Relaxed structures: amorphous Ge23S39Se38

A learned potential made each cell by melting and quenching, and DFT then relaxed it at 0 K.

A cell of the glass, with its volume free (Ge23S39Se38), relaxed in r2SCAN+rVV10:
100
Lattice="14.4766 0 0 0 14.4766 0 0 0 14.4766" pbc="T T T"
S 4.605 1.136 0.124
Ge 10.737 6.778 0.16
Se 4.929 8.327 0.257
Ge 6.821 1.023 0.425
Se 12.515 3.799 0.558
S 7.786 13.528 0.807
S 10.349 3.589 0.887
Ge 10.83 10.16 0.952
Se 9.341 8.331 1.3
Ge 3.96 13.8 1.263
Se 12.614 6.016 1.417
Se 13.033 9.262 1.402
Ge 4.867 10.348 1.499
S 6.645 5.506 1.609
S 1.773 13.921 1.722
Se 1.589 7.648 1.889
Se 2.685 5.563 2
Ge 4.794 6.694 1.977
S 7.668 2.085 2.217
S 10.436 11.944 2.189
S 6.845 10.585 2.521
Ge 6.943 12.808 2.791
Ge 6.337 3.705 2.89
S 3.186 10.727 2.947
Se 13.812 10.776 3.027
S 4.193 3.15 3.067
Se 10.787 1.108 3.207
Se 4.91 13.828 3.408
S 12.646 0.018 3.653
Ge 2.821 8.66 3.651
Ge 11.713 11.365 3.941
S 4.815 7.676 3.994
Se 11.085 3.015 4.583
Se 8.259 12.958 4.746
S 10.284 9.883 4.801
Se 6.842 3.999 5.196
S 12.193 13.187 5.171
Se 7.647 0.731 5.279
Ge 4.495 3.626 5.275
S 1.502 8.488 5.44
S 12.755 6.596 5.784
S 2.658 12.137 5.761
S 0.102 3.574 6.209
Se 9.249 6.276 6.2
Se 3.357 5.419 6.3
Se 3.494 1.8 6.389
S 1.446 13.668 6.399
Se 11.398 2.042 6.683
Ge 1.662 10.311 6.686
Se 10.82 9.784 6.946
Se 7.476 7.548 7.035
Ge 11.126 7.422 7.093
Ge 2.127 3.583 7.162
Ge 13.805 5.358 7.323
Ge 8.216 0.725 7.58
Se 14.026 10.952 7.558
S 9.661 2.388 7.987
S 0.933 6.691 8.153
S 8.865 13.144 8.183
Ge 0.861 12.771 8.371
S 2.776 9.797 8.567
S 5.393 13.98 8.94
Se 12.268 4.754 9.012
Se 6.501 1.415 9.075
S 7.44 7.091 9.195
Se 6.283 10.467 9.165
S 14.431 0.103 9.293
S 1.82 3.375 9.371
Se 11.603 6.994 9.383
Se 2.82 11.838 9.447
Ge 7.12 12.655 9.526
Ge 1.646 5.525 9.938
Se 10.199 9.921 9.989
Ge 7.954 9.077 10.098
S 3.689 6.429 10.377
Se 4.951 4.715 10.962
S 13.489 11.874 11.206
Se 9.711 14.165 11.348
Ge 14.259 13.936 11.431
S 0.157 5.954 11.59
Se 7.905 12.695 11.759
S 2.013 8.754 12.145
S 12.978 1.05 12.345
S 7.893 8.666 12.313
Ge 10.038 9.304 12.282
Se 2.612 3.161 12.509
S 1.743 14.03 12.522
S 11.56 7.757 12.786
Se 7.633 2.06 12.929
S 9.615 1.095 13.035
S 4.545 4.251 13.049
Se 1.47 6.81 13.115
Se 13.698 10.892 13.196
Se 1.502 10.423 13.44
S 10.437 11.144 13.469
S 9.601 4.93 13.994
Se 4.551 11.998 14.307
Se 13.093 0.268 14.414
Ge 0.997 0.52 14.398
Se 1.378 2.893 14.453

A cell of the glass, with its volume free (Ge23S39Se38), relaxed in r2SCAN+rVV10:
100
Lattice="14.515 0 0 0 14.515 0 0 0 14.515" pbc="T T T"
Se 5.505 12.773 0.098
S 8.638 5.297 0.165
Se 0.227 4.721 0.362
Se 12.768 8.468 0.688
Se 3.085 1.317 0.824
S 6.623 1.829 0.922
Se 3.846 11.316 0.891
Se 11.98 6.291 1.168
Ge 5.129 0.213 1.349
Se 8.424 8.601 1.277
Ge 8.543 0.906 1.526
Se 13.158 1.354 1.513
Ge 9.681 6.623 1.644
Se 0.265 3.029 1.957
S 1.407 9.229 1.971
Se 5.078 9.728 2.094
S 3.683 2.938 2.208
Se 9.749 2.798 2.307
S 9.088 12.181 2.634
S 0.199 10.696 2.743
S 11.119 12.147 2.955
Se 3.008 6.353 3.072
Se 11.573 1.634 3.188
S 8.356 13.964 3.274
S 4.924 14.264 3.529
S 9.334 6.07 3.785
Ge 2.441 8.544 3.848
S 11.751 8.769 3.887
Ge 3.736 1.568 3.987
Se 4.364 9.888 4.345
Se 1.491 0.876 4.384
S 4.7 5.852 4.375
Ge 13.755 9.664 4.504
Se 13.016 5.315 4.632
Ge 11.186 6.798 4.814
Ge 11.216 12.041 5.203
S 0.827 8.407 5.427
S 1.604 4.395 5.581
S 4.878 2.472 5.671
Ge 3.813 4.426 5.895
Se 13.364 11.432 6.006
S 10.912 14.1 6.035
S 9.56 10.825 6.12
Ge 1.167 2.3 6.22
Se 6.443 12.703 6.344
S 2.636 12.923 6.322
S 13.488 2.042 6.453
Ge 12.627 4.095 6.624
Se 10.363 3.356 6.712
S 10.465 7.218 6.877
S 7.259 5.416 6.978
S 3.678 9.99 7.346
Ge 4.41 12.135 7.448
Ge 9.428 5.352 7.563
S 3.933 5.121 8.011
Ge 9.441 12.043 7.989
S 11.2 13.46 7.968
S 2.312 1.842 8.088
S 7.605 13.355 8.089
S 4.923 8.565 8.246
Ge 2.35 14.114 8.199
Se 13.457 5.288 8.511
Ge 6.002 4.598 8.66
Se 6.84 9.451 8.833
S 6.266 2.428 9.066
S 4.16 13.368 9.3
Se 0.391 13.828 9.483
S 9.734 10.547 9.644
Se 11.7 2.008 9.83
Se 9.737 5.49 9.882
Ge 11.834 4.384 9.992
Se 0.424 11.55 10.098
Se 3.267 10.043 10.411
Se 6.53 5.963 10.511
S 9.726 13.893 10.865
Ge 6.468 2.44 11.311
Ge 6.646 9.534 11.268
Se 1.46 4.512 11.441
Ge 9.197 11.796 11.447
Se 12.871 8.961 11.475
S 2.773 6.297 11.58
Se 13.066 1.708 11.744
S 1.893 11.331 11.7
S 6.368 0.286 11.909
S 7.019 11.65 11.891
Se 8.398 8.098 12.05
Se 8.681 2.882 12.051
S 12.417 4.893 12.122
Ge 4.817 5.477 12.077
Se 4.491 8.939 12.088
Se 12.479 11.195 12.089
Ge 8.547 0.554 12.395
S 4.724 3.278 12.429
S 11.962 3.106 13.026
Se 14.128 8.26 13.342
Se 10.463 10.969 13.267
S 1.577 3.619 13.399
Ge 7.575 7.173 14.075
Se 5.265 6.649 14.157
Se 9.57 14.17 14.322

A cell of the glass, with its volume free (Ge23S39Se38), relaxed in r2SCAN+rVV10:
100
Lattice="14.4785 0 0 0 14.4785 0 0 0 14.4785" pbc="T T T"
S 4.214 5.233 0.063
Ge 4.422 3.042 0.373
S 13.894 6.793 0.416
Se 7.886 4.052 0.522
Se 11.04 9.156 0.47
S 2.402 2.151 0.663
Ge 5.543 8.877 0.908
S 6.503 10.866 1.436
Se 11.229 12.93 1.621
Ge 12.477 7.787 1.802
Se 10.25 2.214 2.333
Se 5.61 2.686 2.41
S 7.635 13.988 2.645
Se 4.669 7.719 2.818
Ge 9.836 14.399 2.833
Ge 2.287 2.255 2.908
S 11.201 6.326 2.935
S 3.752 13.682 2.872
S 0.343 3.335 3.328
S 13.59 8.96 3.312
S 6.337 6.427 3.368
S 3.971 3.552 3.63
S 2.114 0.163 3.734
S 10.117 7.887 3.739
Se 8.697 2.809 3.975
Se 9.249 10.967 3.989
Se 13.608 1.863 4.373
S 4.755 12.77 4.39
Ge 6.91 13.479 4.701
Ge 11.875 8.848 4.781
S 10.555 14.197 4.946
Se 11.311 11.131 5.159
S 6.903 7.222 5.259
S 7.7 11.48 5.456
Ge 9.317 1.352 5.782
S 3.437 6.761 5.935
Se 9.582 5.144 5.971
S 7.412 5.594 6.315
S 1.402 6.875 6.26
Se 1.966 11.269 6.262
Se 7.146 0.633 6.454
Se 12.645 7.461 6.517
Se 13.679 2.75 6.633
Se 3.8 10.14 7.054
Se 3.494 0.563 7.336
Se 3.978 5.133 7.303
Ge 10.447 6.906 7.275
Se 9.036 8.804 7.263
S 12.321 1.295 7.533
Se 1.234 14.429 7.472
S 10.431 2.076 7.628
Se 5.322 11.88 7.795
S 1.137 12.321 8.055
Se 10.192 12.07 8.315
Ge 1.409 6.899 8.535
S 6.499 10.297 8.83
S 14.206 5.475 8.976
S 3.478 6.272 9.14
Se 11.78 10.605 9.241
Ge 10.093 8.901 9.395
Se 1.1 9.093 9.386
Se 10.653 6.602 9.607
Ge 4.013 0.86 9.655
S 4.4 3.048 9.912
Se 8.999 12.992 10.116
Se 7.92 2.21 10.431
Ge 7.636 11.11 10.593
Se 5.69 14.012 10.738
S 2.29 0.048 10.851
S 11.306 1.896 10.858
S 3.65 10.906 11.02
Ge 14.424 4.994 11.149
S 8.764 9.272 11.141
Se 0.671 2.744 11.357
Ge 6 3.122 11.49
Ge 0.531 8.5 11.594
Se 13.924 13.735 11.616
S 6.378 5.301 11.692
S 12.801 8.436 11.657
Ge 3.735 13.051 11.667
Ge 13.203 1.504 12.011
Ge 9.511 2.164 12.213
S 12.449 4.888 12.182
Se 1.53 6.414 12.228
Se 11.906 12.755 12.3
Se 6.419 11.437 12.626
S 0.741 10.197 13.03
Ge 2.928 10.627 13.126
S 5.401 1.836 13.24
Ge 12.457 6.864 13.179
Se 9.654 4.213 13.465
Se 9 0.303 13.608
S 3.295 12.716 13.843
Ge 6.338 5.557 13.908
S 10.397 7.324 13.872
Se 7.166 7.769 14.104
Ge 11.263 14.182 14.083
Se 12.721 1.557 14.34
S 3.492 8.923 14.438
Se 8.037 11.117 14.373

A cell of the glass, with its volume free (Ge23S39Se38), relaxed in r2SCAN+rVV10:
100
Lattice="14.2821 0 0 0 14.2821 0 0 0 14.2821" pbc="T T T"
S 6.298 11.756 0.172
Ge 13.499 0.417 0.348
Se 0.127 6.2 0.53
Se 9.581 1.252 0.56
Se 6.531 3.536 0.644
Se 10.089 5.113 0.783
Se 9.181 11.853 1.187
Se 1.067 12.018 1.223
Ge 8.757 3.269 1.518
Se 3.126 8.606 1.88
Se 5.457 8.458 1.99
Se 11.361 11.479 1.988
Se 1.361 3.489 2.059
Ge 8.736 14.018 2.185
Se 3.572 2.796 2.326
S 2.897 12.396 2.48
Se 12.698 0.471 2.583
S 9.089 8.407 2.625
Ge 9.872 6.314 2.836
Se 12.738 8.104 2.913
Se 6.507 0.024 3.037
Ge 10.887 9.554 3.275
Se 4.607 4.628 3.376
Ge 2.92 10.387 3.453
Se 0.337 0.173 3.883
Se 8.936 3.265 3.901
S 11.805 6.433 3.995
S 9.816 0.12 4.112
Ge 0.645 2.531 4.114
S 8.28 5.383 4.087
Se 1.771 6.543 4.648
S 12.995 3.428 4.748
S 1.055 10.204 4.743
Ge 7.785 14.253 5.052
Se 4.527 10.441 5.17
Ge 3.147 4.695 5.274
S 10.395 10.217 5.358
S 11.672 11.836 5.403
S 2.257 2.689 5.645
S 7.395 12.225 5.901
Se 12.526 1.813 6.286
Ge 2.504 10.445 6.444
S 13.339 8.467 6.478
S 7.61 1.541 6.637
Ge 0.963 7.26 6.76
S 10.807 2.801 7.154
Se 12.963 11.727 7.186
Se 4.276 5.094 7.319
S 1.974 12.392 7.455
S 4.903 0.051 7.621
Se 10.36 7.313 7.683
Se 8.297 12.458 7.896
S 0.42 5.488 7.976
Se 2.405 8.694 8.04
Se 8.851 9.068 7.983
S 12.341 8.119 8.249
S 12.245 13.512 8.24
Ge 7.027 0.143 8.329
S 11.564 4.348 8.334
Ge 2.377 4.671 8.665
Ge 3.709 12.881 8.775
S 1.727 2.535 8.895
S 7.515 5.806 8.96
Se 4.868 10.929 9.468
S 8.056 3.92 9.571
S 5.031 2.603 10.01
Se 10.982 12.993 9.974
Ge 10.25 4.189 10.137
S 8.456 9.181 10.199
S 7.92 0.753 10.323
Ge 3.042 1.788 10.512
S 2.935 5.639 10.589
S 2.852 13.829 10.645
Ge 8.239 7.026 10.713
S 6.316 12.065 10.662
S 14 0.834 10.837
S 13.817 4.492 11.229
Se 14.245 11.41 11.156
Se 10.423 6.248 11.257
Ge 12.839 13.309 11.456
Ge 6.331 1.737 11.601
Se 10.651 2.369 11.569
Se 12.381 10.018 11.596
Ge 12.995 2.52 11.892
Ge 1.643 4.524 12.038
Se 4.429 9.162 12.491
S 2.465 2.511 12.565
Ge 5.217 12.474 12.606
Se 7.26 3.686 12.686
Se 6.971 6.808 12.743
Se 3.23 11.179 12.723
Se 12.859 7.092 13.338
Se 5.352 0.464 13.351
S 11.979 13.469 13.508
S 7.93 8.65 13.57
S 2.042 5.94 13.743
S 12.502 9.289 13.652
S 13.338 2.563 14.076
Ge 5.997 9.567 14.223
S 1.267 13.835 14.271

A cell of the glass, with its volume free (Ge23S39Se38), relaxed in r2SCAN+rVV10:
100
Lattice="14.2453 0 0 0 14.2453 0 0 0 14.2453" pbc="T T T"
Se 14.041 0.656 0.372
Se 9.179 10.187 0.416
Se 9.158 2.02 0.593
Se 5.312 0.705 0.793
Se 9.351 6.301 0.76
Se 12.827 10.936 0.877
S 1.775 9.112 1.266
Se 12.554 8.668 1.529
Ge 10.162 8.4 1.645
Se 1.085 4.814 1.683
Ge 7.061 1.943 1.79
Se 6.559 4.286 1.927
Se 2.675 10.977 1.919
Se 5.173 8.025 2.015
Se 6.497 11.552 2.21
Se 1.252 0.227 2.297
S 10.268 2.726 2.349
S 3.178 4.937 2.351
Ge 10.006 4.954 2.597
S 12.044 5.903 2.786
Ge 5.693 13.711 2.807
Ge 4.745 10.145 2.966
Se 14.239 3.519 3.296
Ge 3.698 6.826 3.476
S 9.018 8.844 3.526
Se 0.273 12.807 3.508
S 7.355 0.718 3.663
Se 3.804 13.491 4.217
S 13.108 5.13 4.337
S 1.996 8.021 4.25
Se 8.649 5.028 4.532
S 4.417 2.751 4.693
Se 12.787 13.95 4.77
S 5.081 6.098 5.067
Ge 9.122 7.266 5.097
S 12.002 10.308 5.066
S 4.913 10.109 5.167
S 8.616 11.474 5.725
Ge 4.175 0.909 5.888
Ge 3.878 4.477 6.023
S 11.119 6.921 6.002
Ge 3.018 9.175 5.956
S 1.715 11.017 6.24
Ge 12.011 12.206 6.207
S 1.69 4.834 6.293
S 12.127 2.662 6.411
S 7.573 7.95 6.544
Ge 11.759 8.882 6.787
Se 9.823 12.986 6.787
S 2.405 0.784 7.243
Ge 8.457 9.861 7.299
Se 5.86 0.279 7.45
Se 12.587 0.81 7.605
Se 13.839 8.189 7.627
Se 3.441 8.004 7.833
Se 8.109 2.711 7.879
Ge 0.412 10.369 7.9
S 9.344 4.526 8.058
S 13.1 11.969 8.158
Ge 11.383 3.656 8.285
Se 4.464 4.123 8.286
S 10.371 9.583 8.405
Ge 2.132 4.49 8.467
Se 6.772 10.891 8.601
Ge 3.896 0.053 8.777
S 12.429 5.506 8.941
S 3.718 12.11 9.109
S 0.765 2.892 9.255
Se 11.583 1.747 9.651
S 1.527 6.072 9.948
S 8.058 2.202 10.049
S 1.052 10.089 10.057
Ge 14.055 4.655 10.227
S 0.72 13.888 10.24
Ge 1.959 12.033 10.482
Se 7.426 5.609 10.588
Ge 6.451 9.809 10.668
Se 4.011 1.28 10.809
Se 4.525 8.343 10.831
Se 6.469 3.417 10.905
S 12.471 8.847 11.298
S 8.218 8.64 11.432
S 11.396 10.552 11.398
Se 7.195 13.125 11.678
Ge 2.144 0.239 11.879
Ge 5.828 6.68 11.991
Se 11.128 7.25 12.164
S 5.928 11.396 12.173
Se 13.204 4.156 12.392
S 2.513 12.395 12.625
S 10.457 13.24 13.046
Se 4.543 5.067 13.215
S 1.876 6.999 13.176
Se 7.196 8.107 13.321
Se 12.893 6.281 13.353
Se 1.429 1.832 13.47
S 8.456 13.451 13.471
S 2.49 8.782 13.574
Ge 11.059 11.105 13.556
S 6.449 4.107 13.931

A cell of the glass, with its volume free (Ge23S39Se38), relaxed in r2SCAN+rVV10:
100
Lattice="14.5122 0 0 0 14.5122 0 0 0 14.5122" pbc="T T T"
Se 14.06 11.35 0.045
S 9.021 6.043 0.158
Se 6.805 3.646 0.395
S 4.394 5.928 0.525
Ge 3.242 7.887 0.538
S 9.95 2.067 0.768
Se 10.593 9.271 0.906
S 1.763 13.61 1.372
S 3.601 2.515 1.655
S 1.069 5.128 1.711
Se 12.333 6.141 1.785
Se 12.688 0.066 1.921
Ge 14.24 12.799 1.902
Ge 3.246 4.716 1.984
Se 8.025 13.488 2.229
S 6.829 3.398 2.593
Se 13.396 8.06 2.586
S 2.588 8.447 2.602
Se 7.679 9.462 2.828
Ge 0.946 6.955 2.996
S 10.873 11.505 3.064
Se 2.74 13.837 3.333
Ge 8.642 11.526 3.447
Se 8.7 4.077 3.496
Ge 11.225 13.66 3.521
S 9.236 0.217 3.597
Ge 3.027 1.647 3.647
S 0 11.455 3.671
S 4.097 5.214 3.968
Se 5.727 9.822 4.098
S 1.284 2.728 4.55
S 9.765 7.252 4.853
Se 8.061 5.887 4.951
Se 6.295 0.546 5.175
Ge 2.354 4.603 5.183
Se 0.787 6.352 5.28
S 4.228 1.247 5.533
S 11.404 6.165 5.517
Ge 13.364 11.981 5.514
S 12.183 13.873 5.538
S 8.481 11.83 5.654
S 12.105 10.174 5.855
Ge 6.675 10.63 6.135
S 7.434 2.044 6.331
S 3.492 4.266 7.046
S 0.466 12.022 7.068
Se 5.021 11.978 7.193
S 11.046 5.401 7.373
S 7.347 9.164 7.714
Se 14.071 3.615 7.889
Ge 12.803 9.534 7.858
S 3.862 10.216 7.87
S 14.018 7.658 8.017
S 10.072 13.061 8.345
Se 7.584 1.303 8.413
Ge 1.884 3.618 8.409
Se 9.825 0.7 8.732
Ge 12.086 6.844 8.763
S 4.602 7.065 8.927
S 10.97 8.779 8.877
Se 13.922 11.359 8.897
Ge 5.493 9.129 8.972
Se 2.321 1.4 9.146
Se 8.024 5.373 9.285
Se 1.802 5.381 9.988
Se 5.022 3.44 10.139
Se 9.279 11.922 10.055
Ge 14.182 4.397 10.164
Ge 5.846 5.692 10.205
S 4.95 13.885 10.655
Se 12.286 5.653 10.809
Se 12.858 13.649 10.9
Se 6.112 10.112 11.039
Se 8.7 4.107 11.158
Ge 1.991 2.019 11.396
Ge 11.15 12.047 11.52
Se 2.849 7.933 11.629
S 6.599 0.061 11.677
Se 9.635 7.862 11.741
S 14.449 2.888 11.791
Se 11.165 1.718 12.011
S 12.138 10.05 11.993
S 2.592 11.491 12.049
Se 3.997 3.083 12.208
Ge 4.097 9.843 12.297
Se 6.024 6.5 12.398
Ge 3.575 13.462 12.415
Ge 8.336 6.039 12.532
S 1.708 0.171 12.635
S 12.72 0.277 12.738
S 6.817 13.147 13.105
Se 1.441 7.978 13.509
S 10.405 12.492 13.589
Se 11.139 3.213 13.76
Ge 10.562 7.478 13.88
Se 12.687 6.391 13.99
Ge 11.8 10.82 14.084
Se 4.999 13.582 14.337
Se 8.01 1.67 14.397
S 4.732 9.459 14.436
